Relaxed surfaces of MgCu4Sn (F-43m)

Miller indices refer to the conventional cell with roughly a = 7.0 Å. A slab's termination, or an adsorbate's site, needn't be the most stable one. Unless it was free, the lattice is the bulk crystal's, which may come from another functional.

A (100) slab (32 Cu, 8 Mg and 8 Sn atoms), relaxed in r2SCAN:
48
Lattice="6.9889 0 0 0 6.9889 0 0 0 28.2978" pbc="T T F"
Mg 0 0 7.558
Cu 4.442 0.732 8.184
Cu 6.257 2.547 8.184
Cu 0.732 4.442 8.184
Cu 2.547 6.257 8.184
Sn 1.929 1.929 8.662
Sn 5.06 5.06 8.662
Cu 4.369 2.62 9.74
Cu 2.62 4.369 9.74
Cu 6.109 0.88 9.91
Cu 0.88 6.109 9.91
Mg 3.494 0 10.671
Mg 0 3.494 10.671
Cu 0.898 0.898 11.54
Cu 2.62 2.62 11.506
Cu 4.369 4.369 11.506
Cu 6.091 6.091 11.54
Sn 5.232 1.757 12.422
Sn 1.757 5.232 12.422
Cu 2.628 0.887 13.27
Cu 0.887 2.628 13.27
Cu 6.102 4.361 13.27
Cu 4.361 6.102 13.27
Mg 0 0 14.138
Mg 3.494 3.494 14.16
Cu 4.381 0.866 15.028
Cu 6.123 2.607 15.028
Cu 0.866 4.381 15.028
Cu 2.607 6.123 15.028
Sn 1.738 1.738 15.876
Sn 5.251 5.251 15.876
Cu 6.114 0.875 16.792
Cu 4.392 2.597 16.758
Cu 2.597 4.392 16.758
Cu 0.875 6.114 16.792
Mg 3.494 0 17.627
Mg 0 3.494 17.627
Cu 2.615 2.615 18.387
Cu 4.374 4.374 18.387
Cu 0.874 0.874 18.558
Cu 6.114 6.114 18.558
Sn 5.424 1.565 19.636
Sn 1.565 5.424 19.636
Cu 2.763 0.947 20.113
Cu 0.947 2.763 20.113
Cu 6.042 4.226 20.113
Cu 4.226 6.042 20.113
Mg 3.494 3.494 20.739

A (110) slab (20 Cu, 5 Mg and 5 Sn atoms), relaxed in r2SCAN:
30
Lattice="4.9419 0 0 0 6.9889 0 0 0 26.665" pbc="T T F"
Cu 0 2.865 7.453
Sn 0 5.372 8.284
Cu 1.226 0.887 8.433
Cu 3.716 0.887 8.433
Mg 2.471 3.484 8.439
Cu 2.471 6.057 9.517
Cu 0 2.549 9.738
Cu 1.236 4.362 10.843
Cu 3.706 4.362 10.843
Sn 2.471 1.694 10.907
Mg 0 6.9 10.853
Cu 0 2.598 12.128
Cu 2.471 6.089 12.068
Cu 1.227 0.833 13.332
Cu 3.715 0.833 13.332
Mg 2.471 3.49 13.332
Sn 0 5.207 13.332
Cu 0 2.598 14.537
Cu 2.471 6.089 14.597
Sn 2.471 1.694 15.758
Cu 1.236 4.362 15.822
Cu 3.706 4.362 15.822
Mg 0 6.9 15.812
Cu 0 2.549 16.927
Cu 2.471 6.057 17.148
Cu 1.226 0.887 18.232
Cu 3.716 0.887 18.232
Mg 2.471 3.484 18.226
Sn 0 5.372 18.381
Cu 0 2.865 19.212

A (311) slab (20 Cu, 5 Mg and 5 Sn atoms), relaxed in r2SCAN with the first 11 atoms held:
30
Lattice="4.9419 0 0 -2.4709 8.1952 0 0 0 24.0649" pbc="T T F"
Cu 1.231 2.609 10.317
Cu 3.711 2.609 10.317
Cu 0 6.708 10.325
Sn 2.471 5.215 10.583
Cu 2.471 0.739 11.374
Mg 0 4.47 12.164
Cu 2.471 2.983 12.432
Cu -1.231 7.079 12.424
Cu 1.231 7.079 12.424
Sn 0 1.49 12.69
Cu 2.471 5.209 13.482
Cu 2.471 8.187 7.436
Mg 2.471 3.808 7.966
Cu 0 2.225 8.239
Cu -1.249 6.292 8.244
Cu 1.249 6.292 8.244
Sn 2.471 0.725 8.28
Cu 0 4.445 9.234
Mg 0 0.023 10.088
Mg 2.471 0.749 14.244
Cu 1.247 3.33 14.523
Cu 3.695 3.33 14.523
Cu 2.471 7.418 14.534
Sn 0 5.927 14.887
Cu 0 1.485 15.603
Mg 2.471 5.182 16.36
Cu -1.196 7.852 16.521
Cu 1.196 7.852 16.521
Cu 0 3.705 16.605
Sn 2.471 2.203 16.895

A (111) slab (16 Cu, 4 Mg and 4 Sn atoms), relaxed in r2SCAN with the first 8 atoms held:
24
Lattice="4.9419 0 0 -2.4709 4.2798 0 0 0 28.945" pbc="T T F"
Cu 2.471 1.427 11.705
Mg 0 2.853 12.204
Cu 1.24 0.716 13.715
Cu 3.702 0.716 13.715
Cu 2.471 2.848 13.715
Sn 0 2.853 15.23
Cu 0 0 15.74
Mg 2.471 1.427 16.239
Sn 2.471 1.427 7.252
Cu 0 2.853 7.633
Mg 0 0 8.143
Cu -1.229 2.143 9.687
Cu 1.229 2.143 9.687
Cu 0 4.273 9.687
Sn 0 0 11.207
Cu 0 1.42 17.771
Cu -1.241 3.57 17.771
Cu 1.241 3.57 17.771
Sn 2.471 1.427 19.208
Cu 0 2.853 19.809
Mg 0 0 20.509
Cu 2.471 0.014 21.771
Cu 1.248 2.133 21.771
Cu 3.694 2.133 21.771

A (111) slab (32 Cu, 8 Mg and 8 Sn atoms), relaxed in r2SCAN with the first 22 atoms held:
48
Lattice="4.9419 0 0 0 8.5596 0 0 0 30.4602" pbc="T T F"
Cu 2.471 1.427 11.705
Cu 0 5.706 11.705
Mg 0 2.853 12.204
Mg 2.471 7.133 12.204
Cu 1.24 0.716 13.715
Cu 3.702 0.716 13.715
Cu 2.471 2.848 13.715
Cu 1.231 4.996 13.715
Cu 3.711 4.996 13.715
Cu 0 7.127 13.715
Sn 0 2.853 15.23
Sn 2.471 7.133 15.23
Cu 0 0 15.74
Cu 2.471 4.28 15.74
Mg 2.471 1.427 16.239
Mg 0 5.706 16.239
Cu 0 1.421 17.75
Cu 1.24 3.569 17.75
Cu 3.702 3.569 17.75
Cu 2.471 5.701 17.75
Cu 1.231 7.849 17.75
Cu 3.711 7.849 17.75
Sn 2.471 1.466 7.253
Cu 0 2.592 7.674
Cu 2.471 7.365 7.728
Mg 2.471 4.327 8.192
Mg 0 8.456 8.161
Cu 0 4.27 9.599
Cu 1.234 6.378 9.608
Cu 3.708 6.378 9.608
Cu 1.233 2.155 9.721
Cu 3.709 2.155 9.721
Cu 2.471 8.55 9.774
Sn 2.471 4.297 11.213
Sn 0 8.523 11.199
Sn 2.471 1.46 19.208
Sn 0 5.657 19.212
Cu 0 2.85 19.774
Cu 2.471 7.127 19.806
Mg 0 8.525 20.163
Mg 2.471 4.248 20.527
Cu 1.223 2.009 21.716
Cu 3.719 2.009 21.716
Cu 0 4.241 21.719
Cu 1.202 6.4 21.76
Cu 3.739 6.4 21.76
Cu 2.471 8.495 21.951
Sn 0 8.467 23.071

A (531) slab (36 Cu, 9 Mg and 9 Sn atoms), relaxed in r2SCAN with the first 21 atoms held:
54
Lattice="8.5596 0 0 -1.4266 8.4399 0 0 0 24.9474" pbc="T T F"
Cu 2.137 0.367 10.704
Cu 6.417 0.358 10.699
Cu 5.706 4.579 10.709
Mg 0 4.341 11.146
Cu 0.006 1.448 11.292
Sn 7.133 6.993 11.442
Cu 2.137 2.529 11.881
Cu 6.417 2.537 11.885
Cu 1.427 6.749 11.89
Mg 4.28 6.511 12.328
Cu 4.285 3.618 12.474
Sn 4.28 0.723 12.623
Cu 7.133 0.479 13.071
Cu 2.137 4.707 13.067
Cu 6.417 4.699 13.062
Mg 1.427 0.241 13.509
Cu 0.006 5.788 13.655
Sn 0 2.894 13.804
Cu 2.137 6.869 14.243
Cu 6.417 6.878 14.248
Cu 2.853 2.65 14.253
Cu 4.961 2.32 7.428
Cu 0.271 6.737 7.364
Mg 2.99 6.245 7.702
Sn 2.904 0.592 7.803
Cu 2.894 3.432 7.913
Cu 5.001 4.533 8.338
Cu 5.688 0.281 8.391
Cu 0.737 4.491 8.404
Mg 7.08 8.395 8.747
Sn 7.179 2.723 8.918
Cu 7.155 5.583 8.866
Cu 1.355 2.332 9.432
Cu 5.029 6.667 9.508
Cu 0.706 6.596 9.623
Mg 4.287 2.148 10.02
Cu 2.85 7.724 10.112
Sn 2.865 4.803 10.353
Mg 5.706 2.399 14.639
Cu 4.29 7.994 14.817
Sn 4.23 5.084 15.058
Cu 3.554 0.607 15.437
Cu 7.113 4.798 15.36
Cu 7.849 0.619 15.492
Mg 1.416 4.527 15.924
Cu 1.415 1.696 15.972
Sn 0.117 7.368 16.3
Cu 3.667 2.771 16.513
Cu 7.836 2.791 16.613
Cu 2.903 7 16.578
Mg 5.754 6.855 16.954
Cu 5.727 3.86 17.096
Sn 5.673 1.024 17.284
Cu -0.714 5.166 17.517

A (311) slab (40 Cu, 10 Mg and 10 Sn atoms), relaxed in r2SCAN with the first 18 atoms held:
60
Lattice="8.5596 0 0 2.8532 9.463 0 0 0 24.8562" pbc="T T F"
Sn 5.706 0.86 10.583
Sn 7.133 5.592 10.583
Cu 1.421 2.152 11.374
Cu 2.848 6.884 11.374
Mg 5.706 3.441 12.164
Mg 7.133 8.173 12.164
Cu 3.569 1.505 12.432
Cu 7.849 1.51 12.424
Cu 8.56 3.866 12.424
Cu 4.996 6.236 12.432
Cu 9.276 6.241 12.424
Cu 9.986 8.598 12.424
Sn 2.853 4.301 12.69
Sn 4.28 9.033 12.69
Cu 5.701 0.862 13.482
Cu 7.127 5.593 13.482
Mg 1.427 2.151 14.271
Mg 2.853 6.882 14.271
Cu 9.983 4.754 7.436
Mg 4.341 1.275 7.968
Mg 5.763 6.012 7.958
Cu 7.814 4.116 8.226
Cu 8.493 6.458 8.225
Cu 7.188 1.683 8.293
Sn 1.402 2.161 8.346
Cu 3.541 4.091 8.252
Cu 9.311 8.824 8.295
Cu 4.816 8.882 8.253
Sn 2.822 6.909 8.362
Cu 7.07 8.216 9.127
Cu 5.687 3.423 9.205
Mg 0.017 -0.001 10.066
Mg 1.453 4.726 10.087
Cu 2.853 0.434 10.304
Cu 3.57 2.794 10.318
Cu 7.862 2.823 10.33
Cu 4.299 5.164 10.307
Cu 4.999 7.529 10.295
Cu 9.243 7.506 10.335
Cu 3.566 0.233 14.534
Cu 4.277 2.577 14.55
Cu 4.987 4.949 14.547
Cu 5.689 7.291 14.542
Cu 7.821 0.271 14.563
Cu 9.216 4.918 14.57
Sn 7.091 3.024 14.695
Sn 8.512 7.753 14.915
Cu 2.838 4.3 15.562
Cu 4.268 9.037 15.569
Mg 5.7 0.899 16.433
Mg 7.091 5.561 16.417
Cu 10.023 6.05 16.525
Cu 10.708 8.345 16.519
Cu 8.636 1.285 16.639
Cu 9.342 3.613 16.638
Cu 6.372 8.405 16.617
Cu 4.9 3.684 16.722
Sn 2.822 1.733 16.911
Sn 4.225 6.461 16.904
Cu 7.115 3.018 17.362

A (211) slab (32 Cu, 8 Mg and 8 Sn atoms), relaxed in r2SCAN with the first 18 atoms held:
48
Lattice="4.9419 0 0 0 12.1051 0 0 0 25.0167" pbc="T T F"
Cu 1.231 2.524 10.724
Cu 3.711 2.524 10.724
Cu 2.471 0.498 11.44
Sn 2.471 5.044 11.44
Cu 0 6.559 11.445
Mg 2.471 8.07 11.44
Cu 1.24 10.594 12.15
Cu 3.702 10.594 12.15
Sn 0 1.009 12.866
Cu 2.471 2.524 12.872
Mg 0 4.035 12.866
Cu 0 8.568 12.866
Cu 1.231 6.559 13.577
Cu 3.711 6.559 13.577
Mg 2.471 0 14.293
Cu 2.471 4.533 14.293
Sn 2.471 9.079 14.293
Cu 0 10.594 14.299
Sn 0 5.131 7.24
Mg 0 8.142 7.235
Cu 2.471 6.345 7.256
Cu 0 0.489 7.458
Cu 1.212 10.552 7.896
Cu 3.73 10.552 7.896
Sn 2.471 0.964 8.434
Cu 0 2.641 8.525
Cu 2.471 8.547 8.504
Mg 2.471 3.986 8.564
Cu 1.236 6.594 9.341
Cu 3.706 6.594 9.341
Cu 0 4.545 10.046
Cu 2.471 10.598 10.005
Mg 0 0.039 10.051
Sn 0 9.102 10.083
Cu 1.249 2.491 14.991
Cu 3.693 2.491 14.991
Cu 0 0.486 15.722
Sn 0 4.964 15.729
Cu 2.471 6.594 15.652
Mg 0 8.21 15.885
Cu 1.269 10.632 16.423
Cu 3.673 10.632 16.423
Cu 0 2.476 17.118
Mg 2.471 3.926 17.127
Cu 2.471 8.561 17.094
Sn 2.471 0.947 17.154
Cu 1.223 6.463 17.643
Cu 3.718 6.463 17.643

A (221) slab (36 Cu, 9 Mg and 9 Sn atoms), relaxed in r2SCAN with the first 22 atoms held:
54
Lattice="4.9419 0 0 0 14.8257 0 0 0 25.959" pbc="T T F"
Sn 2.471 3.295 10.94
Cu 1.231 9.887 11.23
Cu 3.711 9.887 11.23
Mg 0 1.647 11.522
Cu 0 4.528 11.819
Cu 0 11.938 11.81
Sn 0 7.413 12.105
Cu 1.24 14.005 12.395
Cu 3.702 14.005 12.395
Mg 2.471 5.766 12.687
Cu 2.471 1.231 12.975
Cu 2.471 8.647 12.984
Sn 2.471 11.531 13.27
Cu 1.231 3.298 13.56
Cu 3.711 3.298 13.56
Mg 0 9.884 13.852
Cu 0 5.349 14.14
Cu 0 12.765 14.149
Sn 0 0.824 14.434
Cu 1.24 7.416 14.724
Cu 3.702 7.416 14.724
Mg 2.471 14.002 15.017
Cu 0 3.166 7.341
Sn 0 5.851 7.529
Mg 2.471 4.167 8.052
Cu 2.471 7.062 8.301
Sn 2.471 9.897 8.697
Cu 1.224 1.665 8.956
Cu 3.718 1.665 8.956
Mg 0 8.296 9.162
Cu 0 11.166 9.444
Cu 0 3.719 9.57
Sn 0 14.019 9.748
Cu 1.241 5.793 10.079
Cu 3.701 5.793 10.079
Mg 2.471 12.358 10.315
Cu 2.471 0.31 10.571
Cu 2.471 7.83 10.652
Cu 2.471 2.083 15.321
Cu 2.471 9.454 15.392
Sn 2.471 4.925 15.514
Cu 1.23 11.518 15.833
Cu 3.712 11.518 15.833
Mg 0 3.244 16.392
Cu 0 6.111 16.402
Cu 0 13.635 16.379
Sn 0 9.237 16.804
Cu 1.235 0.844 16.992
Cu 3.707 0.844 16.992
Mg 2.471 7.462 17.294
Cu 2.471 2.963 17.584
Cu 1.252 5.04 18.155
Cu 3.69 5.04 18.155
Cu 0 7.185 18.463

A (531) slab (36 Cu, 9 Mg and 9 Sn atoms), relaxed in r2SCAN with the first 21 atoms held:
54
Lattice="8.5596 0 0 -1.4266 8.4399 0 0 0 24.9474" pbc="T T F"
Cu 2.137 2.529 10.695
Cu 6.417 2.537 10.699
Cu 1.427 6.749 10.704
Mg 4.28 6.511 11.142
Cu 4.285 3.618 11.288
Sn 4.28 0.723 11.437
Cu 7.133 0.479 11.885
Cu 2.137 4.707 11.881
Cu 6.417 4.699 11.876
Mg 1.427 0.241 12.323
Cu 0.006 5.788 12.469
Sn 0 2.894 12.618
Cu 2.853 2.65 13.067
Cu 2.137 6.869 13.057
Cu 6.417 6.878 13.062
Mg 5.706 2.411 13.504
Cu 4.285 7.959 13.65
Sn 4.28 5.064 13.8
Cu 3.564 0.608 14.243
Cu 7.843 0.6 14.239
Cu 7.133 4.82 14.248
Cu 5.966 0.456 7.35
Mg -1.306 8.431 7.696
Sn 7.172 2.753 7.86
Cu 7.197 5.487 7.915
Cu 1.351 2.606 8.402
Cu 0.717 6.613 8.376
Cu 5.048 6.658 8.387
Mg 4.221 2.134 8.737
Cu 2.877 7.724 8.85
Sn 2.868 4.882 8.962
Cu 2.17 0.409 9.441
Cu 5.614 4.511 9.448
Cu 6.402 0.333 9.614
Mg 0.01 4.327 10.007
Cu 0.001 1.457 10.096
Sn 7.143 6.974 10.327
Mg 1.426 4.556 14.637
Cu 1.427 1.685 14.827
Sn -0.023 7.253 14.873
Cu 7.842 2.782 15.402
Cu 2.782 6.96 15.379
Cu 3.554 2.751 15.512
Cu 5.695 3.848 15.947
Mg 5.717 6.691 15.965
Sn 5.777 1.094 16.269
Cu -0.637 4.914 16.569
Cu 3.568 4.951 16.565
Cu -0.019 0.793 16.666
Mg 2.828 0.513 17.01
Cu 1.479 5.965 17.212
Sn 1.379 3.192 17.267
Cu -0.609 7.152 17.48
Cu 3.584 7.315 17.519

A (331) slab (28 Cu, 7 Mg and 7 Sn atoms), relaxed in r2SCAN with the first 18 atoms held:
42
Lattice="4.9419 0 0 2.4709 10.7706 0 0 0 26.3357" pbc="T T F"
Sn 2.471 2.834 10.962
Cu 2.471 7.365 11.159
Mg 4.942 1.134 11.363
Cu 4.942 3.966 11.97
Cu 3.711 9.357 11.964
Cu 6.172 9.357 11.964
Sn 4.942 6.802 12.566
Cu 2.471 0.562 12.762
Mg 2.471 5.102 12.967
Cu 1.231 2.554 13.567
Cu 3.711 2.554 13.567
Cu 2.471 7.934 13.573
Sn 0 0 14.169
Cu 4.942 4.531 14.366
Mg 4.942 9.07 14.57
Cu 2.471 1.132 15.177
Cu 3.702 6.522 15.17
Cu 6.182 6.522 15.17
Cu 4.941 3.097 7.369
Sn 4.941 5.73 7.85
Mg 2.47 4.013 8.186
Cu 2.47 6.879 8.734
Cu 1.221 1.424 8.807
Cu 3.718 1.427 8.81
Sn 2.47 9.685 9.304
Cu 4.943 3.402 9.646
Mg 4.942 7.972 9.741
Cu 4.941 10.687 10.276
Cu 1.242 5.411 10.368
Cu 3.7 5.411 10.368
Sn 2.47 3.957 15.683
Cu 2.471 8.489 16.045
Mg 4.942 2.164 16.374
Cu 4.942 5.063 16.69
Cu 3.717 10.483 16.748
Cu 6.167 10.483 16.747
Sn 4.942 8.115 17.44
Cu 2.471 1.803 17.495
Mg 2.471 6.298 17.725
Cu 1.253 3.797 18.299
Cu 3.69 3.797 18.299
Cu 4.943 5.891 18.856

A (331) slab (28 Cu, 7 Mg and 7 Sn atoms), relaxed in r2SCAN with the first 16 atoms held:
42
Lattice="4.9419 0 0 2.4709 10.7706 0 0 0 25.3392" pbc="T T F"
Cu 1.24 5.389 10.967
Cu 3.702 5.389 10.967
Cu 4.942 10.768 10.974
Sn 2.471 2.834 11.569
Cu 2.471 7.365 11.766
Mg 4.942 1.134 11.97
Cu 4.942 3.966 12.577
Cu 3.711 9.357 12.571
Cu 6.172 9.357 12.571
Sn 4.942 6.802 13.173
Cu 2.471 0.562 13.369
Mg 2.471 5.102 13.573
Cu 1.231 2.554 14.174
Cu 3.711 2.554 14.174
Cu 2.471 7.934 14.18
Sn 0 0 14.776
Mg 0.003 0.007 7.392
Cu 4.943 3.074 7.913
Cu 3.722 8.272 7.934
Cu 6.163 8.272 7.932
Sn 4.94 5.729 8.276
Cu 4.943 10.282 8.477
Mg 2.471 3.945 8.748
Cu 1.241 1.458 9.314
Cu 3.703 1.458 9.315
Cu 2.471 6.678 9.28
Sn 2.472 9.618 10.081
Cu 4.942 3.376 10.259
Mg 4.943 7.865 10.393
Cu 4.942 4.534 14.952
Mg 4.942 9.058 15.116
Cu 2.471 1.107 15.727
Cu 3.702 6.54 15.776
Cu 6.181 6.541 15.776
Sn 2.47 4.14 16.583
Cu 2.471 8.493 16.657
Mg 4.94 2.263 16.779
Cu 4.941 5.078 17.321
Cu 3.722 10.465 17.333
Cu 6.161 10.464 17.332
Sn 4.941 7.978 17.821
Cu 2.468 1.826 17.925
